Relaxed structures: Fddd TiGe2(111) on P63/mmc Mg(10-11)

3 cells of TiGe2(111) on 4 of Mg(10-11), with [01-1] along [2-1-1-3]; the film is strained by +2.3% and −0.3% in the plane and −0.2% along its normal. The learned potential PET-MAD placed the film on the substrate, for up to three pairs of terminations. DFT then relaxed up to 6 Å on each side of the interface, with the rest of the substrate held and the rest of the film rigid, and the same atoms of each slab alone.

The interface (36 Ge, 40 Mg and 18 Ti atoms), relaxed in r2SCAN+rVV10:
94
Lattice="1.5709 5.9012 0 -10.9962 5.9012 0 0 0 35.84" pbc="T T F"
Mg 0.004 1.499 6.748
Mg -7.851 7.4 6.748
Mg -4.709 7.4 6.748
Mg -1.567 7.4 6.748
Mg -6.28 4.687 7.094
Mg -3.138 4.687 7.094
Mg 0.004 4.687 7.094
Mg -7.851 10.588 7.094
Mg -4.709 2.832 9.131
Mg -1.567 2.832 9.131
Mg -9.421 8.733 9.131
Mg -6.28 8.733 9.131
Mg 0.001 0.087 9.552
Mg -7.853 5.988 9.552
Mg -4.711 5.988 9.552
Mg -1.57 5.988 9.552
Mg -6.284 4.136 11.559
Mg -3.142 4.136 11.559
Mg 0 4.136 11.559
Mg -7.854 10.037 11.559
Mg -1.571 1.394 11.961
Mg -9.425 7.295 11.961
Mg -6.284 7.295 11.961
Mg -3.142 7.295 11.961
Mg -4.773 5.401 13.915
Mg -9.432 11.388 13.936
Mg -7.887 5.376 13.996
Mg -1.537 5.534 14.045
Mg -7.77 8.473 14.279
Mg -0.022 2.712 14.377
Mg -4.642 8.469 14.463
Mg -3.186 2.887 14.618
Mg -3.199 5.801 16.527
Mg -9.462 6.764 16.494
Mg -9.074 9.857 16.459
Mg -1.782 1.161 16.572
Mg -6.119 6.457 16.579
Mg -6.247 9.877 16.625
Mg -0.796 4.134 17.202
Mg -3.964 8.479 17.659
Ge -7.682 8.057 18.027
Ge -3.13 3.512 18.111
Ge 1.374 5.762 18.302
Ge -6.649 4.829 18.944
Ge -1.961 6.758 18.912
Ge -9.907 8.791 18.964
Ti -1.289 2.096 19.495
Ti -4.403 5.997 19.453
Ti -7.611 10.181 19.472
Ti -4.451 3.03 20.434
Ge -5.434 8.441 20.363
Ge -2.286 4.54 20.491
Ti 0.27 4.963 20.519
Ti -7.513 6.909 20.46
Ge -10.12 6.589 20.595
Ge -2.402 1.345 21.65
Ge -5.516 5.273 21.636
Ge -8.628 9.226 21.642
Ge -0.279 2.942 22.006
Ge -8.121 4.931 22.016
Ge -3.441 6.893 21.968
Ge -3.34 3.785 22.888
Ge 1.377 5.764 22.918
Ge -6.478 7.727 22.873
Ti -5.942 3.31 23.263
Ti -1.218 5.285 23.294
Ti -9.069 7.262 23.299
Ti -1.246 2.152 24.262
Ti -4.388 6.086 24.262
Ti -7.53 10.02 24.262
Ge 0.882 3.715 24.539
Ge -6.973 5.682 24.539
Ge -2.26 7.649 24.539
Ge -2.259 4.474 25.555
Ge -10.113 6.441 25.555
Ge -5.401 8.408 25.555
Ge -4.882 4.108 25.896
Ge -0.169 6.075 25.896
Ge -8.023 8.042 25.896
Ge -0.195 2.876 26.696
Ge -8.049 4.843 26.696
Ge -3.337 6.81 26.696
Ti -2.774 2.488 27.191
Ti -5.916 6.422 27.191
Ti -9.058 10.356 27.191
Ti -6.007 3.295 28.08
Ti -1.295 5.262 28.08
Ti -9.149 7.229 28.08
Ge -0.722 0.749 28.501
Ge -3.863 4.683 28.501
Ge -7.005 8.617 28.501
Ge 0.105 3.233 29.132
Ge -7.75 5.2 29.132
Ge -3.037 7.167 29.132

The strained slab of Fddd TiGe2(111) alone (36 Ge and 18 Ti atoms), relaxed in r2SCAN+rVV10:
54
Lattice="1.5709 5.9012 0 -10.9962 5.9012 0 0 0 24" pbc="T T F"
Ge -2.514 4.253 6.596
Ge -10.368 6.22 6.596
Ge -5.655 8.187 6.596
Ge -6.425 4.772 7.203
Ge -1.712 6.739 7.203
Ge -9.566 8.707 7.203
Ti -1.146 2.202 7.673
Ti -4.288 6.136 7.673
Ti -7.429 10.07 7.673
Ti -4.402 3.011 8.587
Ti 0.31 4.978 8.587
Ti -7.544 6.945 8.587
Ge -2.25 4.576 9.026
Ge -10.104 6.543 9.026
Ge -5.391 8.51 9.026
Ge -2.339 1.379 9.829
Ge -5.481 5.313 9.829
Ge -8.623 9.247 9.829
Ge -0.212 2.964 10.202
Ge -8.066 4.931 10.202
Ge -3.354 6.899 10.202
Ge -3.358 3.774 11.202
Ge 1.354 5.741 11.202
Ge -6.5 7.708 11.202
Ti -5.927 3.343 11.494
Ti -1.214 5.311 11.494
Ti -9.068 7.278 11.494
Ti -1.211 2.152 12.498
Ti -4.353 6.086 12.498
Ti -7.495 10.02 12.498
Ge 0.917 3.715 12.775
Ge -6.938 5.681 12.775
Ge -2.225 7.649 12.775
Ge -2.224 4.474 13.792
Ge -10.078 6.441 13.792
Ge -5.365 8.408 13.792
Ge -4.847 4.108 14.132
Ge -0.134 6.075 14.132
Ge -7.988 8.042 14.132
Ge -0.16 2.876 14.933
Ge -8.014 4.843 14.933
Ge -3.302 6.81 14.933
Ti -2.739 2.488 15.428
Ti -5.881 6.422 15.428
Ti -9.023 10.356 15.428
Ti -5.972 3.295 16.316
Ti -1.26 5.262 16.316
Ti -9.114 7.229 16.316
Ge -0.686 0.749 16.737
Ge -3.828 4.683 16.737
Ge -6.97 8.617 16.737
Ge 0.14 3.233 17.368
Ge -7.715 5.2 17.368
Ge -3.002 7.167 17.368
